Relaxed point defects in LaTiBi3 (Pbcm)

Each is one defect in a periodic cell, named by the atoms that it adds and removes. Nearby atoms may have rearranged, and its site needn't be the most stable one. Unless it was free, the lattice is the bulk crystal's, which may come from another functional.

One La vacancy (Bi48La15Ti16, net moment 1.7 μB), relaxed in r2SCAN+rVV10:
79
Lattice="0 13.1269 0 0 -6.5634 -12.718 -13.7705 -13.1269 -25.436" pbc="T T T"
Bi -13.758 -14.802 -34.976
Bi -13.675 -8.224 -34.993
Bi -13.74 -4.954 -34.997
Bi -13.739 -14.779 -31.798
Bi -13.752 -8.216 -31.809
La -11.167 -13.078 -30.188
Bi -9.993 -9.746 -30.188
La -11.167 -6.514 -30.222
Bi -9.993 -3.183 -30.223
Bi -13.739 -8.216 -28.612
Bi -13.752 -1.653 -28.601
Bi -9.982 -13.26 -27.015
Bi -7.84 -10.519 -27.022
La -11.163 -9.952 -26.992
Bi -9.999 -6.673 -27.026
Bi -7.839 -3.96 -27.029
La -11.166 -3.356 -27.033
Bi -13.74 -11.517 -25.413
Bi -13.758 -8.239 -25.434
Ti -8.1 -8.158 -25.435
Bi -13.675 -1.66 -25.418
Ti -8.146 -1.613 -25.441
Bi -9.934 -9.721 -23.846
La -11.183 -6.512 -23.846
Bi -7.888 -5.788 -23.846
Bi -9.99 -3.192 -23.846
Bi -7.939 0.731 -23.846
Ti -5.683 -11.487 -22.267
Ti -8.1 -8.158 -22.258
Ti -5.66 -4.913 -22.25
Ti -8.146 -1.613 -22.251
Bi -7.84 -10.519 -20.671
La -11.163 -9.952 -20.7
Bi -5.925 -7.238 -20.663
Bi -9.999 -6.673 -20.667
Bi -7.839 -3.96 -20.664
La -11.166 -3.356 -20.66
Bi -5.949 -0.674 -20.667
Bi -9.982 -0.133 -20.677
Ti -8.111 -8.196 -19.086
Ti -5.664 -4.908 -19.072
Ti -8.108 -1.647 -19.053
Ti -5.656 1.646 -19.081
Bi -3.779 -6.458 -17.481
Bi -7.841 -5.872 -17.482
La -2.603 -3.221 -17.482
Bi -5.929 -2.588 -17.476
Bi -3.779 0.106 -17.494
Bi -7.841 0.691 -17.493
La -2.603 3.342 -17.492
Bi -5.929 3.975 -17.498
Ti -8.108 -8.21 -15.921
Ti -5.656 -4.918 -15.894
Ti -8.111 -1.633 -15.888
Ti -5.664 1.656 -15.902
Bi -5.949 -7.237 -14.308
La -2.583 -6.629 -14.279
Bi -3.785 -3.39 -14.295
Bi -5.925 -0.674 -14.311
La -2.603 -0.065 -14.31
Bi -3.785 3.185 -14.309
Ti -5.683 -4.924 -12.707
Bi -0.045 1.641 -12.719
Ti -5.66 1.651 -12.724
La -2.591 -3.26 -11.128
Bi -5.946 -2.585 -11.128
Bi -3.794 0.106 -11.128
La -2.602 3.364 -11.128
Bi -5.963 3.986 -11.128
Bi -3.805 6.656 -11.128
Bi -0.045 1.641 -9.537
Bi -3.785 -3.39 -7.961
La -2.583 6.498 -7.978
La -2.603 -0.065 -7.946
Bi -3.785 3.185 -7.948
Bi -0.031 1.631 -6.351
Bi -0.036 8.197 -6.378
Bi -0.036 1.634 -3.16
Bi -0.031 8.195 -3.187

One Ti vacancy (Bi48La16Ti15, net moment 1.6 μB), relaxed in r2SCAN+rVV10:
79
Lattice="0 13.1269 0 0 -6.5634 -12.718 -13.7705 -13.1269 -25.436" pbc="T T T"
Bi -13.763 -14.788 -34.985
Bi -13.726 -8.214 -34.973
Bi -13.744 -14.768 -31.795
Bi -13.722 -8.204 -31.795
La -11.169 -13.065 -30.202
Bi -9.971 -9.75 -30.189
La -11.16 -6.496 -30.212
Bi -9.988 -3.162 -30.2
Bi -13.763 -14.747 -28.605
Bi -13.726 -8.195 -28.617
Bi -9.995 -13.198 -27.025
La -11.138 -9.901 -27.025
Bi -9.991 -6.65 -27.046
Bi -7.824 -3.942 -27.032
La -11.169 -3.325 -27.023
Bi -13.751 -8.213 -25.439
Ti -8.151 -8.198 -25.445
Bi -13.751 -1.633 -25.433
Ti -8.151 -1.647 -25.427
Bi -7.708 0.661 -23.905
Bi -9.995 -9.774 -23.847
La -11.169 -6.52 -23.849
Bi -7.824 -5.903 -23.84
Bi -9.991 -3.195 -23.826
La -11.138 0.056 -23.847
Ti -8.117 -8.239 -22.278
Ti -5.661 -4.915 -22.261
Ti -8.09 -1.64 -22.254
Ti -5.641 1.62 -22.253
Bi -7.825 -10.532 -20.655
La -11.169 -9.907 -20.67
Bi -5.93 -7.286 -20.724
Bi -9.988 -6.683 -20.672
Bi -7.839 -3.964 -20.675
La -11.16 -3.35 -20.66
Bi -9.971 -0.095 -20.683
Bi -5.935 -0.678 -20.634
Ti -8.103 -8.204 -19.077
Ti -5.662 -4.949 -19.117
Ti -8.118 -1.641 -19.077
Ti -5.662 1.667 -19.037
Bi -3.78 -6.458 -17.483
Bi -7.825 -5.876 -17.5
La -2.59 -3.197 -17.498
Bi -5.935 -2.604 -17.52
Bi -3.774 0.112 -17.48
Bi -7.839 0.683 -17.479
La -2.602 3.35 -17.479
Bi -5.93 4.004 -17.43
Ti -8.117 -8.17 -15.876
Ti -5.641 -4.902 -15.901
Ti -8.09 -1.642 -15.9
Ti -5.661 1.633 -15.893
Bi -3.771 -3.334 -14.37
La -2.656 -6.569 -14.262
Bi -5.931 -0.696 -14.298
La -2.604 -0.07 -14.313
Bi -3.807 3.208 -14.307
Bi -6.008 -7.092 -14.155
Bi -7.708 -3.943 -14.249
Bi -0.01 -4.923 -12.718
Ti -5.653 1.641 -12.718
Bi -0.021 1.641 -12.718
Bi -6.008 -2.753 -11.281
La -2.656 -3.276 -11.174
Bi -3.807 0.073 -11.129
La -2.604 3.351 -11.123
Bi -5.931 3.978 -11.138
Bi -3.771 6.616 -11.066
Bi -0.019 1.627 -9.541
Bi -0.031 8.19 -9.542
Bi -3.78 -3.387 -7.953
La -2.602 -0.069 -7.957
Bi -3.774 3.17 -7.956
La -2.59 6.478 -7.938
Bi -0.023 1.635 -6.36
Bi -0.023 8.21 -6.358
Bi -0.031 1.655 -3.176
Bi -0.019 8.218 -3.177

One Bi vacancy (Bi47La16Ti16, net moment 1.5 μB), relaxed in r2SCAN+rVV10:
79
Lattice="0 13.1269 0 0 -6.5634 -12.718 -13.7705 -13.1269 -25.436" pbc="T T T"
Bi -13.735 -14.763 -34.98
Bi -13.751 -8.197 -34.984
La -11.192 -9.909 -33.373
Bi -13.741 -14.768 -31.795
Bi -13.749 -8.204 -31.795
La -11.184 -13.065 -30.182
Bi -9.994 -9.732 -30.198
La -11.192 -6.499 -30.217
Bi -9.999 -3.176 -30.212
Bi -13.751 -8.211 -28.607
Bi -13.735 -1.645 -28.61
Bi -9.998 -13.222 -27.005
Bi -7.841 -10.533 -27.028
La -11.183 -9.859 -27.046
Bi -9.995 -6.661 -27.026
Bi -7.843 -3.967 -27.028
La -11.198 -3.344 -27.027
Bi -13.742 -8.285 -25.436
Ti -8.104 -8.202 -25.442
Bi -13.742 -1.561 -25.436
Ti -8.104 -1.643 -25.43
Bi -9.998 -9.75 -23.868
La -11.198 -6.501 -23.845
Bi -7.843 -5.878 -23.844
Bi -9.995 -3.184 -23.846
La -11.183 0.014 -23.826
Bi -7.841 0.687 -23.844
Ti -5.656 -11.487 -22.263
Ti -8.119 -8.205 -22.26
Ti -5.665 -4.916 -22.251
Ti -8.1 -1.649 -22.259
Bi -7.839 -10.529 -20.672
La -11.184 -9.908 -20.69
Bi -5.932 -7.248 -20.67
Bi -9.999 -6.669 -20.66
Bi -7.845 -3.967 -20.662
Bi -5.928 -0.684 -20.669
Bi -9.994 -0.113 -20.674
Ti -8.11 -8.204 -19.077
Ti -5.665 -4.927 -19.073
Ti -8.105 -1.641 -19.077
Ti -5.665 1.645 -19.081
Bi -3.774 -6.46 -17.482
Bi -7.839 -5.88 -17.482
La -2.587 -3.222 -17.467
Bi -5.928 -2.598 -17.485
Bi -3.775 0.108 -17.496
Bi -7.845 0.685 -17.492
Bi -5.932 3.966 -17.484
Ti -8.119 -8.203 -15.894
Ti -5.656 -4.922 -15.891
Ti -8.1 -1.633 -15.895
Ti -5.665 1.634 -15.903
Bi -5.933 -7.252 -14.308
La -2.594 -6.679 -14.327
Bi -3.747 -3.412 -14.29
Bi -5.913 -0.69 -14.308
La -2.571 -0.055 -14.306
Bi -3.774 3.163 -14.313
Ti -5.658 -4.923 -12.718
Ti -5.669 1.641 -12.718
Bi -0.026 1.641 -12.718
La -2.594 -3.166 -11.109
Bi -5.933 -2.594 -11.128
Bi -3.774 0.118 -11.123
La -2.571 3.337 -11.13
Bi -5.913 3.971 -11.128
Bi -3.747 6.694 -11.146
Bi -0.036 -4.927 -9.778
Bi -0.029 1.642 -9.49
Bi -3.774 -3.385 -7.954
La -2.587 6.504 -7.969
La -2.584 -0.055 -7.937
Bi -3.775 3.173 -7.94
Bi -0.029 8.208 -6.515
Bi -0.029 1.637 -6.203
La -2.584 9.9 -4.781
Bi -0.029 8.203 -3.228
Bi -0.036 1.646 -2.94

One interstitial H atom (Bi24HLa8Ti8), relaxed in r2SCAN+rVV10 with the lattice free:
41
Lattice="0.0041 6.535 6.3522 -0.0041 -6.535 6.3522 13.8736 0.0085 -6.3522" pbc="T T T"
Bi 13.844 1.644 -3.182
Bi 7.884 -0.684 -1.591
Bi 3.768 -0.13 -1.591
La 11.243 -0.041 -1.591
Bi 10.364 3.198 -1.591
Ti 8.126 1.668 -0.052
Bi 13.829 -4.891 -0.001
Ti 5.704 -1.647 0.008
Bi 13.844 1.644 0
Bi 3.785 -3.157 1.593
La 11.239 -3.201 1.564
Bi 7.907 -2.568 1.599
La 2.621 0.06 1.582
Bi 10.053 0.129 1.57
Bi 5.967 0.683 1.581
La 11.243 3.334 1.606
Bi 3.789 3.378 1.577
Bi 7.911 3.967 1.571
Ti 8.122 -4.867 3.222
Bi 0.014 -1.622 3.171
Ti 5.73 -1.645 3.182
Ti 8.141 1.639 3.161
Bi 13.833 1.644 3.171
Ti 5.708 4.888 3.162
Bi 5.835 -4.001 4.761
H 8.215 -3.901 4.761
La 2.571 -3.302 4.761
Bi 7.919 -0.693 4.761
Bi 3.801 -0.11 4.761
La 11.237 -0.03 4.761
Bi 5.964 2.579 4.761
La 2.617 3.207 4.761
Bi 10.035 3.168 4.761
Ti 5.73 -1.645 6.34
Bi 0.019 4.908 6.35
Bi 0.014 -1.622 6.351
Ti 8.141 1.639 6.362
La 2.621 0.06 7.94
Bi 5.967 0.683 7.941
Bi 10.053 0.129 7.952
Bi 0.015 -1.626 9.524
